GeAs4STe6 (P-3m1)

This crystal was modelled from GeBi4STe6 (P-3m1; itself a constructed crystal) by replacing Bi by As.

How was it computed?
r2SCAN+rVV10: meta-GGA DFT (VASP), gave the structure
HSE06: hybrid DFT (VASP), at the r2SCAN+rVV10 geometry

Computing times, on virtual CPUs of a shared Intel Xeon server
Method | k-points | One run
r2SCAN+rVV10 (VASP) | 8×8×1 | 3 min on 4 CPUs
HSE06 (VASP) | 5×5×1 | 5.5 min on 12 CPUs
One run is the wall time to compute the 12-atom cell from scratch, at fixed geometry with those k-points, plus any analysis of its bands, orbitals and charges, which differs between methods.

Spin-orbit coupling is left out of the properties listed below, though the crystal holds Te. The formation energy's elemental references include the S8 molecule.

Where are the atoms?
The crystal is trigonal, P-3m1 (No. 164), with a = 4.016 Å, c = 23.033 Å. Its sites are S 1b (0, 0, 1/2); Ge 1a (0, 0, 0); Te 2c (0, 0, 0.2277), 2d (2/3, 1/3, 0.3652), 2d (2/3, 1/3, 0.0768); As 2d (1/3, 2/3, 0.1587), 2d (1/3, 2/3, 0.4343). Ge has 6 Te at 2.92 Å.

What does the calculation predict?
Property | Method and value
Band gap (eV) | r2SCAN+rVV10 gives 0.40, HSE06 gives 0.49
Formation energy (eV/atom) | r2SCAN+rVV10 gives −0.015
Volume per atom (Å³) | r2SCAN+rVV10 gives 26.80
Harmonic-mean electron mass (m_e) | r2SCAN+rVV10 gives 0.185
Harmonic-mean hole mass (m_e) | r2SCAN+rVV10 gives 0.23

In r2SCAN+rVV10 the gap is nearly direct; the valence edge is mainly Te p; the conduction edge is mainly Te p and As p.